Relaxed structures from a DFT study of an O vacancy near the interface of amorphous HfO2 on amorphous InGaZn4O7

They can include metastable forms and reference structures, such as a clean host or a free molecule. Learned potentials proposed many of the starting structures, and made any amorphous part.

A periodic cell (Ga11Hf40In11O156Zn44, charge +2), relaxed in r2SCAN:
262
Lattice="11 0 0 0 11 0 0 0 26.5684" pbc="T T T"
O 4.357 8.62 0.189
O 10.873 7.023 0.439
O 2.946 6.446 0.658
In 1.443 2.555 0.819
O 6.822 8.933 0.991
Zn 7.509 7.073 1.118
O 6.215 5.595 1.32
Zn 0.394 10.883 1.296
Zn 5.903 2.004 1.391
O 5.379 0.073 1.493
O 1.291 4.487 1.492
Zn 2.805 8.364 1.489
O 1.095 9.23 1.685
In 7.639 10.681 1.733
Zn 4.441 6.013 1.978
O 10.846 1.6 2.062
Zn 10.561 7.907 2.182
Zn 3.712 0.363 2.291
O 7.753 1.618 2.347
O 2.596 1.847 2.467
O 5.346 3.36 2.6
O 8.696 7.37 2.648
Zn 5.622 8.924 2.61
O 8.928 4.212 2.673
Zn 6.936 4.431 2.724
Ga 9.307 2.454 2.819
O 4.166 7.806 2.885
Zn 1.509 5.224 3.217
O 3.47 5.454 3.637
O 0.214 6.593 3.669
O 6.993 9.944 3.667
Zn 0.975 1.918 3.758
In 3.736 3.29 3.817
O 10.272 9.294 3.993
O 4.032 10.58 4.013
In 9.077 5.836 4.09
O 1.731 3.576 4.447
Zn 5.799 0.256 4.501
O 9.97 1.963 4.539
O 7.127 4.95 4.623
O 2.216 8.43 4.622
Zn 8.338 8.883 4.617
Ga 3.588 7.058 4.686
Zn 10.204 0.044 4.819
Ga 0.43 8.055 4.802
O 5.05 2.1 5.04
O 1.321 0.393 5.109
Ga 2.758 10.099 5.203
Zn 6.4 3.424 5.485
O 8.299 7.266 5.641
O 5.086 7.455 5.682
O 10.07 5.052 5.829
Zn 1.056 4.78 5.927
Zn 9.571 3.176 6.131
Zn 6.544 6.205 6.1
O 8.889 10.432 6.122
O 2.43 6.159 6.245
O 6.027 10.907 6.442
O 0.11 7.982 6.598
Ga 1.208 1.45 6.671
O 7.79 2.486 6.731
Zn 4.7 1.387 6.808
Zn 5.373 9.027 6.781
O 0.481 3.096 6.921
O 5.348 4.541 6.855
O 3.347 9.584 6.897
Ga 7.715 0.575 6.975
In 9.466 6.641 7.329
O 2.871 1.21 7.415
Zn 10.256 9.627 7.42
Zn 3.729 5.347 7.509
Zn 1.991 7.714 7.586
O 0.062 0.416 7.679
O 7.615 5.601 7.939
In 6.585 3.726 8.426
O 6.361 8.395 8.36
O 5.252 2.083 8.528
Ga 2.689 10.53 8.479
Zn 0.653 3.942 8.738
O 10.685 5.616 8.714
O 9.409 8.441 8.748
O 7.728 0.341 8.774
O 3.484 6.968 8.84
O 1.425 9.197 8.786
O 2.617 4.211 8.881
Zn 3.323 2.424 9.23
Ga 0.237 0.981 9.443
Zn 4.649 8.411 9.477
In 6.752 6.521 9.611
O 4.205 10.305 9.607
Zn 5.745 0.617 9.67
O 2.043 0.836 9.83
O 10.685 2.655 9.818
In 7.726 9.405 9.807
O 5.348 4.955 10.004
In 10.967 8.994 10.331
Zn 8.275 1.421 10.43
O 7.374 3.187 10.404
O 10.112 10.921 10.374
In 3.288 5.567 10.454
Ga 10.3 5.967 10.456
O 8.448 6.168 10.863
O 6.066 8.051 10.868
O 4.093 2.134 11.039
O 0.592 7.145 11.016
O 6.919 0.029 11.105
Zn 5.579 3.413 11.354
In 3.321 0.024 11.534
O 8.96 8.905 11.498
Zn 8.434 4.321 11.633
O 10.431 4.601 11.713
Zn 10.784 2.675 11.781
O 1.579 9.827 11.905
O 2.3 4.622 12.075
O 3.719 6.934 12.077
Zn 2.079 7.993 12.156
Zn 9.42 10.676 12.237
O 9.093 1.646 12.277
Zn 2.752 2.698 12.401
Zn 8.302 7.426 12.538
Ga 5.17 7.985 12.583
O 4.704 9.776 12.586
Zn 6.376 10.803 12.944
O 1.022 1.856 12.982
Zn 0.583 5.461 13.064
O 5.141 4.038 13.158
O 6.553 7.038 13.4
O 3.697 0.976 13.453
O 8.188 4.13 13.553
Zn 3.489 5.139 13.621
O 1.386 7.141 13.741
Zn 1.037 10.909 13.691
O 6.538 1.636 13.776
Ga 8.266 2.297 13.845
O 9.547 6.681 13.861
O 10.212 10.002 13.861
Zn 6.484 5.104 13.959
Zn 10.739 8.147 14.287
O 7.153 9.588 14.266
O 2.961 3.24 14.4
O 10.943 4.287 14.628
Zn 4.075 10.285 14.59
Hf 4.806 2.249 14.673
O 4.516 8.215 14.693
O 2.177 9.762 14.871
Hf 1.153 2.725 15.001
O 9.297 1.524 15.156
Hf 9.279 5.269 15.312
Hf 8.732 10.336 15.347
O 3.092 5.78 15.443
Hf 2.569 7.736 15.376
Hf 6.509 7.841 15.499
O 0.963 0.896 15.633
O 7.261 5.895 15.6
O 4.763 0.688 16.002
O 5.109 3.778 16.032
O 0.631 7.952 16.113
O 8.463 8.342 16.083
O 8.203 3.764 16.217
O 7.534 0.452 16.546
O 10.229 10.007 16.605
O 1.864 3.328 16.835
Hf 1.293 10.271 16.847
O 5.355 6.525 16.993
O 5.87 9.079 16.993
Hf 3.407 4.664 17.123
O 9.807 6.01 17.112
Hf 8.747 2.062 17.182
O 2.884 8.739 17.167
Hf 6.597 4.688 17.348
Hf 10.079 8.021 17.41
Hf 5.833 0.044 17.649
O 10.259 3.489 18.042
O 1.942 0.656 18.105
Hf 4.466 7.903 18.149
O 10.134 1.01 18.295
O 7.239 2.808 18.297
O 2.993 6.213 18.39
Hf 0.913 2.272 18.508
O 4.892 4.229 18.503
O 0.322 9.344 18.6
O 7.675 5.796 18.737
O 8.752 8.605 18.901
O 4.696 9.848 18.949
O 7.453 0.195 19.012
O 5.095 1.445 19.217
Hf 9.566 5.07 19.157
O 2.304 3.743 19.277
O 0.295 6.772 19.321
Hf 9.339 10.559 19.527
O 5.597 7.36 19.803
Hf 4.19 3.174 20.076
Hf 1.829 5.607 20.114
Hf 7.641 7.588 20.225
Hf 7.185 1.917 20.264
Hf 1.031 8.706 20.329
O 8.626 3.571 20.36
O 0.594 1.933 20.513
O 2.379 10.231 20.636
Hf 4.343 10.9 20.565
O 10.914 4.608 20.732
O 8.948 1.049 20.834
O 2.674 7.509 20.778
O 8.957 6.327 20.917
O 10.839 10.268 21.013
O 5.9 3.326 21.12
O 3.322 1.607 21.177
O 3.616 4.968 21.218
O 8.328 9.441 21.281
O 6.149 0.457 21.451
Hf 9.966 2.666 21.553
Hf 4.682 7.244 21.639
Hf 1.561 0.685 21.827
O 4.728 9.343 21.856
O 10.981 7.865 21.993
O 6.696 7.86 22.119
O 1.418 5.793 22.31
Hf 10.21 5.811 22.42
Hf 6.635 9.914 22.623
O 7.896 2.45 22.706
O 5.746 5.771 22.679
Hf 9.917 9.779 22.821
O 1.741 3.118 22.909
O 10.817 1.068 22.959
Hf 6.537 3.943 22.98
Hf 2.96 4.55 23.14
O 1.374 9.674 23.054
O 10.32 3.848 23.209
Hf 1.626 7.614 23.332
O 3.638 7.279 23.385
O 8.274 5.369 23.454
O 4.616 3.359 23.629
O 8.889 8.071 23.616
O 8.284 10.762 23.552
O 2.355 0.873 23.808
Hf 7.065 6.967 24.032
O 5.704 0.566 24.347
O 0.035 6.585 24.364
Hf 0.516 2.431 24.452
O 6.094 8.838 24.496
Hf 7.806 1.405 24.629
O 2.505 5.616 24.837
Hf 4.035 1.796 24.881
Zn 9.12 4.056 24.894
O 10.621 9.635 24.92
O 7.161 3.468 25.006
Hf 1.741 10.346 25.009
O 9.566 2.026 25.14
O 2.115 8.343 25.217
O 5.577 6.088 25.263
Hf 9.879 7.839 25.404
O 2.347 2.868 25.541
Hf 3.902 7.139 25.493
O 10.99 4.052 25.756
O 8.148 6.967 25.851
O 3.604 10.95 25.855
Hf 5.571 10.13 26.017
O 0.851 0.784 26.193
O 7.382 0.26 26.296
Zn 5.914 4.41 26.256
O 5.001 2.661 26.406
Hf 1.12 5.597 26.375

A periodic cell (Ga11Hf40In11O156Zn44, charge +2), relaxed in r2SCAN:
262
Lattice="11 0 0 0 11 0 0 0 26.5684" pbc="T T T"
O 4.428 8.6 0.086
O 0.017 7.155 0.506
O 2.996 6.445 0.599
O 9.741 9.514 0.742
In 1.458 2.523 0.843
O 6.824 8.941 0.88
Zn 7.399 7.077 1.074
O 1.932 9.996 1.142
Zn 0.097 10.815 1.181
O 6.207 5.545 1.281
Zn 5.932 1.775 1.382
Zn 2.941 8.354 1.433
O 1.323 4.48 1.464
O 5.25 10.941 1.54
In 8.002 10.495 1.592
Zn 4.46 5.993 1.955
Zn 3.392 0.075 2.099
O 10.869 1.572 2.059
Zn 10.185 7.883 2.14
O 7.821 1.425 2.316
O 2.631 1.835 2.437
O 5.389 3.248 2.478
Zn 5.601 9.086 2.512
O 8.912 4.123 2.66
Zn 6.932 4.35 2.679
O 8.456 7.25 2.735
Ga 9.297 2.363 2.812
O 4.248 7.795 2.835
Zn 1.493 5.184 3.219
O 3.479 5.415 3.577
O 0.133 6.523 3.602
O 7.074 9.935 3.563
Zn 1.009 1.857 3.733
In 3.764 3.209 3.7
O 10.306 9.211 3.821
O 3.981 10.591 3.956
In 9.048 5.722 4.102
Zn 5.795 0.237 4.329
O 1.754 3.534 4.414
O 9.979 1.889 4.531
O 2.208 8.371 4.498
Zn 8.252 8.756 4.526
O 7.093 4.886 4.589
Ga 3.615 7.027 4.61
Ga 0.421 7.976 4.717
Zn 10.182 10.95 4.728
O 5.061 2.069 4.98
O 1.283 0.302 5.074
Ga 2.757 10.036 5.145
Zn 6.4 3.365 5.469
O 8.301 7.202 5.641
O 5.082 7.399 5.655
O 10.078 4.98 5.832
Zn 1.077 4.708 5.897
Zn 9.587 3.092 6.116
Zn 6.541 6.149 6.073
O 8.903 10.35 6.061
O 2.427 6.121 6.201
O 6.028 10.854 6.328
O 0.115 7.954 6.522
Ga 1.2 1.373 6.625
Zn 4.701 1.32 6.728
O 7.793 2.42 6.704
Zn 5.391 8.992 6.705
O 5.365 4.511 6.846
O 3.314 9.484 6.849
Ga 7.713 0.498 6.897
O 0.501 3.031 6.904
In 9.49 6.59 7.305
O 2.875 1.128 7.353
Zn 10.257 9.58 7.366
Zn 3.729 5.313 7.459
Zn 2.013 7.694 7.513
O 0.059 0.364 7.665
O 7.646 5.536 7.931
O 6.372 8.354 8.306
In 6.593 3.667 8.397
Ga 2.689 10.477 8.433
O 5.244 2.028 8.469
O 7.717 0.279 8.711
Zn 0.668 3.909 8.706
O 10.709 5.592 8.71
O 9.428 8.401 8.724
O 2.632 4.17 8.849
O 3.492 6.925 8.807
O 1.433 9.141 8.767
Zn 3.336 2.378 9.182
Ga 0.247 0.953 9.415
Zn 4.658 8.372 9.399
Zn 5.767 0.552 9.585
In 6.762 6.473 9.569
O 4.212 10.263 9.56
O 2.057 0.798 9.787
O 10.707 2.628 9.805
In 7.736 9.361 9.766
O 5.357 4.918 9.993
In 10.968 8.966 10.297
Zn 8.281 1.376 10.397
O 7.382 3.143 10.382
In 3.298 5.534 10.417
Ga 10.302 5.938 10.447
O 10.115 10.902 10.358
O 6.073 8.015 10.812
O 8.447 6.145 10.855
O 4.081 2.119 11.017
O 0.571 7.13 11.044
O 6.921 0.002 11.064
Zn 5.585 3.379 11.335
In 3.34 0.011 11.495
O 8.954 8.888 11.48
Zn 8.429 4.293 11.617
O 10.429 4.581 11.715
Zn 10.79 2.656 11.761
O 1.595 9.822 11.898
O 2.295 4.615 12.051
O 3.724 6.907 12.074
Zn 2.084 7.982 12.151
Zn 9.419 10.655 12.218
O 9.097 1.633 12.262
Zn 2.763 2.694 12.387
Zn 8.298 7.407 12.522
Ga 5.187 7.973 12.507
O 4.708 9.752 12.556
Zn 6.376 10.798 12.908
O 1.029 1.844 12.982
Zn 0.583 5.484 13.049
O 5.154 4.036 13.136
O 3.722 0.965 13.439
O 6.534 7.064 13.405
O 8.188 4.14 13.55
Zn 3.509 5.167 13.56
O 6.546 1.633 13.749
Zn 1.048 10.896 13.666
Ga 8.27 2.304 13.821
O 1.385 7.167 13.758
O 9.543 6.705 13.865
O 10.207 10.024 13.865
Zn 6.482 5.115 13.962
Zn 10.738 8.169 14.289
O 7.135 9.624 14.281
O 2.974 3.243 14.394
O 10.95 4.315 14.632
Zn 4.078 10.297 14.586
Hf 4.821 2.252 14.655
O 4.5 8.274 14.753
O 2.166 9.795 14.892
Hf 1.149 2.734 14.969
O 9.291 1.556 15.156
Hf 9.286 5.296 15.316
Hf 8.719 10.375 15.346
O 3.123 5.81 15.381
Hf 2.566 7.765 15.401
Hf 6.48 7.88 15.517
O 7.26 5.937 15.597
O 0.961 0.939 15.686
O 4.766 0.718 16.016
O 5.146 3.803 16
O 0.622 8.005 16.134
O 8.444 8.389 16.097
O 8.207 3.808 16.23
O 7.516 0.495 16.543
O 10.213 10.054 16.62
O 1.865 3.345 16.805
Hf 1.284 10.305 16.866
Hf 3.423 4.66 17.025
O 5.36 6.573 17.013
O 9.811 6.062 17.117
O 5.857 9.105 17.052
Hf 8.73 2.097 17.185
O 2.864 8.774 17.205
Hf 6.608 4.75 17.351
Hf 10.052 8.078 17.411
Hf 5.826 0.069 17.665
O 10.261 3.546 18.048
O 1.938 0.656 18.18
Hf 4.437 7.926 18.2
O 10.138 1.067 18.29
O 7.24 2.865 18.31
O 2.96 6.197 18.277
Hf 0.917 2.316 18.472
O 4.889 4.284 18.462
O 0.294 9.409 18.644
O 7.689 5.851 18.764
O 8.74 8.672 18.907
O 7.481 0.249 19.006
O 4.637 9.895 18.991
O 5.104 1.48 19.217
O 2.307 3.77 19.238
Hf 9.578 5.12 19.161
O 0.327 6.844 19.36
Hf 9.375 10.609 19.527
O 5.625 7.419 19.827
Hf 4.203 3.227 20.024
Hf 1.879 5.661 20.027
Hf 7.658 7.65 20.244
Hf 7.185 1.965 20.268
Hf 1.105 8.75 20.332
O 8.615 3.647 20.36
O 0.571 2.048 20.492
O 2.811 7.544 20.537
Hf 4.348 10.954 20.61
O 10.919 4.658 20.74
O 8.959 1.097 20.841
O 9.037 6.443 20.929
O 2.407 10.226 20.981
O 10.928 10.371 21.039
O 5.893 3.4 21.09
O 3.338 1.686 21.151
O 3.544 4.929 21.226
O 8.384 9.517 21.289
O 6.155 0.506 21.435
Hf 9.936 2.736 21.55
Hf 4.701 7.372 21.673
Hf 1.57 0.895 21.836
O 4.764 9.414 21.912
O 6.758 7.96 22.139
O 0.16 8.081 22.076
O 1.395 5.861 22.343
Hf 10.232 5.818 22.427
O 5.766 5.883 22.632
O 7.868 2.538 22.668
Hf 6.628 10.011 22.696
Hf 9.856 9.943 22.764
O 1.77 2.954 22.949
Hf 6.528 4.062 22.937
O 10.788 1.109 22.96
Hf 2.88 4.526 23.111
O 10.334 3.898 23.206
O 3.542 7.328 23.343
O 8.319 5.479 23.404
O 4.612 3.465 23.608
Hf 1.484 7.569 23.566
O 8.291 10.902 23.59
O 2.337 0.489 23.786
O 8.888 8.322 23.781
Hf 7.159 7.068 24.063
O 5.723 0.558 24.22
O 0.168 9.468 24.401
Hf 0.435 2.376 24.537
O 10.939 6.629 24.491
O 6.115 8.872 24.49
Hf 7.707 1.526 24.653
Hf 4.083 1.836 24.818
O 2.443 5.656 24.796
O 7.186 3.601 24.943
Zn 9.14 4.169 24.896
O 9.491 2.099 25.15
O 5.671 6.112 25.227
O 2.239 8.389 25.259
Hf 3.97 7.124 25.433
Hf 1.944 10.389 25.448
O 2.362 2.772 25.514
Hf 9.883 8.132 25.599
O 0.005 4.071 25.75
O 3.762 0.106 25.92
O 8.286 6.983 25.876
O 0.706 0.869 26.102
Hf 5.631 10.153 26.062
O 7.299 0.402 26.326
O 5.137 2.58 26.295
Zn 5.939 4.391 26.261
Hf 1.113 5.631 26.404

A periodic cell (Ga11Hf40In11O156Zn44, charge +1, net moment 1 μB), relaxed in r2SCAN:
262
Lattice="11 0 0 0 11 0 0 0 26.5684" pbc="T T T"
O 4.369 8.603 0.191
O 10.863 7.022 0.466
O 2.932 6.47 0.67
In 1.434 2.511 0.842
O 6.894 8.979 0.885
Zn 7.483 7.099 1.125
Zn 0.032 10.839 1.179
Zn 6.024 1.809 1.345
O 6.214 5.598 1.327
O 1.312 4.468 1.5
Zn 2.799 8.426 1.484
O 5.24 10.952 1.51
O 1.115 9.329 1.621
In 8.091 10.556 1.621
Zn 4.465 6.107 1.957
O 10.853 1.643 2.063
Zn 10.601 7.999 2.187
Zn 3.625 0.338 2.336
O 7.782 1.502 2.365
O 2.596 1.873 2.493
O 5.404 3.237 2.517
Zn 5.619 9.111 2.478
O 8.913 4.189 2.651
Zn 6.92 4.381 2.704
O 8.696 7.389 2.666
Ga 9.289 2.425 2.809
O 4.216 7.885 2.863
Zn 1.556 5.227 3.217
O 3.528 5.479 3.611
O 7.076 9.961 3.565
In 3.795 3.288 3.749
O 0.237 6.588 3.652
Zn 0.979 1.935 3.766
O 10.313 9.25 4.004
In 9.109 5.795 4.06
O 4.061 10.636 4.079
Zn 5.899 0.267 4.419
O 1.79 3.589 4.448
Zn 8.331 8.739 4.386
O 9.983 1.957 4.536
O 7.137 4.947 4.597
Ga 3.651 7.103 4.632
O 2.245 8.433 4.617
Zn 10.186 0.019 4.77
Ga 0.466 8.021 4.82
O 5.095 2.117 5.019
O 1.324 0.382 5.109
Ga 2.775 10.106 5.218
Zn 6.425 3.431 5.483
O 8.333 7.248 5.612
O 5.113 7.458 5.688
O 10.102 5.037 5.817
Zn 1.095 4.763 5.92
Zn 9.597 3.161 6.121
Zn 6.575 6.208 6.074
O 8.934 10.48 6.139
O 2.442 6.16 6.246
O 6.06 10.918 6.398
O 0.14 7.977 6.616
Ga 1.227 1.426 6.668
O 7.811 2.503 6.748
Zn 5.417 9.049 6.747
Zn 4.717 1.377 6.764
O 0.5 3.073 6.921
O 5.382 4.556 6.86
O 3.355 9.562 6.912
Ga 7.734 0.586 6.967
In 9.493 6.63 7.308
O 2.899 1.199 7.412
Zn 10.231 9.625 7.383
Zn 3.751 5.351 7.483
Zn 2.032 7.715 7.577
O 0.145 0.361 7.713
O 7.647 5.602 7.938
O 6.38 8.405 8.35
In 6.611 3.719 8.417
O 5.27 2.079 8.503
Ga 2.701 10.523 8.482
Zn 0.674 3.936 8.729
O 10.691 5.603 8.716
O 9.424 8.441 8.745
O 7.732 0.343 8.772
O 3.525 6.95 8.839
O 1.497 9.151 8.846
O 2.638 4.204 8.877
Zn 3.353 2.416 9.211
Zn 4.661 8.415 9.45
Ga 0.265 0.974 9.457
Zn 5.763 0.615 9.649
In 6.762 6.521 9.592
O 4.229 10.308 9.608
O 2.07 0.833 9.842
O 10.706 2.648 9.817
In 7.736 9.404 9.799
O 5.373 4.949 10.013
In 10.974 8.985 10.31
Zn 8.286 1.413 10.432
O 7.388 3.178 10.404
In 3.312 5.556 10.447
O 10.129 10.919 10.385
Ga 10.299 5.958 10.453
O 8.448 6.165 10.865
O 6.071 8.044 10.856
O 4.106 2.139 11.037
O 0.573 7.142 11.039
O 6.925 0.028 11.106
Zn 5.592 3.408 11.355
In 3.337 0.019 11.53
O 8.959 8.903 11.496
Zn 8.431 4.32 11.636
O 10.428 4.596 11.718
Zn 10.785 2.673 11.779
O 1.591 9.829 11.921
O 2.304 4.621 12.07
O 3.72 6.928 12.082
Zn 2.077 7.988 12.155
Zn 9.428 10.668 12.24
O 9.097 1.641 12.285
Zn 2.755 2.695 12.392
Zn 8.303 7.423 12.534
Ga 5.176 7.978 12.563
O 4.712 9.767 12.593
Zn 6.383 10.8 12.943
O 1.024 1.854 12.98
Zn 0.582 5.464 13.062
O 5.143 4.035 13.162
O 6.551 7.044 13.403
O 3.702 0.969 13.452
O 8.184 4.129 13.557
Zn 3.486 5.136 13.621
O 1.385 7.141 13.749
Zn 1.044 10.9 13.687
O 6.538 1.633 13.781
Ga 8.266 2.295 13.849
O 9.538 6.684 13.871
O 10.209 9.999 13.871
Zn 6.48 5.109 13.961
Zn 10.738 8.144 14.297
O 7.15 9.592 14.279
O 2.956 3.234 14.398
O 10.936 4.288 14.631
Zn 4.076 10.28 14.592
Hf 4.803 2.248 14.676
O 4.512 8.216 14.713
O 2.177 9.757 14.88
Hf 1.146 2.72 14.997
O 9.291 1.526 15.168
Hf 9.271 5.269 15.319
O 3.086 5.774 15.443
Hf 2.567 7.733 15.387
Hf 8.73 10.336 15.359
Hf 6.5 7.846 15.51
O 0.962 0.889 15.625
O 7.25 5.899 15.604
O 4.759 0.688 16.008
O 5.093 3.775 16.036
O 0.626 7.948 16.125
O 8.455 8.348 16.101
O 8.189 3.767 16.224
O 7.528 0.45 16.56
O 10.23 10.006 16.613
O 1.846 3.324 16.834
Hf 1.29 10.272 16.852
O 5.346 6.529 17.004
O 5.863 9.081 17.01
Hf 3.389 4.659 17.127
O 9.797 6.015 17.115
Hf 8.731 2.067 17.195
O 2.878 8.744 17.177
Hf 6.583 4.692 17.357
Hf 10.076 8.023 17.43
Hf 5.822 0.047 17.663
O 1.925 0.665 18.108
O 10.241 3.494 18.05
Hf 4.455 7.904 18.165
O 10.116 1.013 18.306
O 7.221 2.808 18.306
O 2.976 6.213 18.384
Hf 0.892 2.278 18.519
O 4.872 4.23 18.507
O 0.321 9.349 18.612
O 7.659 5.789 18.733
O 8.745 8.616 18.919
O 7.435 0.201 19.029
O 4.678 9.854 18.96
O 5.072 1.451 19.224
Hf 9.543 5.079 19.167
O 2.283 3.753 19.272
O 0.27 6.779 19.32
Hf 9.321 10.569 19.551
O 5.593 7.378 19.82
Hf 4.166 3.182 20.087
Hf 1.809 5.615 20.12
Hf 7.165 1.928 20.284
Hf 7.629 7.63 20.267
Hf 1.015 8.715 20.347
O 8.61 3.579 20.369
O 0.577 1.944 20.522
O 2.357 10.24 20.644
Hf 4.32 10.912 20.574
O 10.896 4.619 20.741
O 8.929 1.062 20.848
O 2.667 7.517 20.752
O 8.935 6.342 20.921
O 10.82 10.277 21.032
O 5.876 3.342 21.122
O 3.296 1.615 21.184
O 3.584 4.963 21.22
O 8.312 9.458 21.302
O 6.124 0.465 21.456
Hf 9.952 2.677 21.569
Hf 4.663 7.273 21.653
Hf 1.533 0.686 21.845
O 4.689 9.364 21.882
O 10.955 7.873 22.005
O 6.669 7.896 22.146
O 1.397 5.811 22.316
Hf 10.183 5.819 22.434
O 7.854 2.459 22.703
O 5.724 5.792 22.671
Hf 6.581 9.952 22.685
Hf 9.886 9.781 22.848
O 1.716 3.135 22.938
O 10.787 1.083 22.963
Hf 6.514 3.966 22.989
O 1.357 9.677 23.068
O 10.29 3.861 23.217
Hf 2.937 4.564 23.154
O 8.247 5.381 23.439
O 3.599 7.26 23.384
Hf 1.588 7.621 23.362
O 4.596 3.369 23.635
O 8.862 8.079 23.645
O 8.261 10.769 23.596
O 2.313 0.88 23.814
Hf 7.04 6.973 24.055
O 5.692 0.522 24.296
O 0.001 6.592 24.376
Hf 0.5 2.42 24.481
O 6.066 8.824 24.52
Hf 7.764 1.435 24.646
Hf 4.022 1.789 24.882
Zn 9.107 4.076 24.907
O 2.478 5.609 24.86
O 10.6 9.625 24.922
O 7.146 3.497 25.005
Hf 1.728 10.351 25.035
O 9.533 2.035 25.144
O 2.101 8.342 25.23
O 5.548 6.059 25.267
Hf 9.854 7.835 25.441
Hf 3.886 7.137 25.499
O 2.346 2.845 25.568
O 10.978 4.056 25.759
O 3.589 10.935 25.821
O 8.141 6.911 25.858
Hf 5.568 10.143 26.057
O 0.79 0.794 26.164
Zn 5.882 4.371 26.298
O 7.261 0.42 26.372
O 5.036 2.578 26.394
Hf 1.111 5.59 26.414
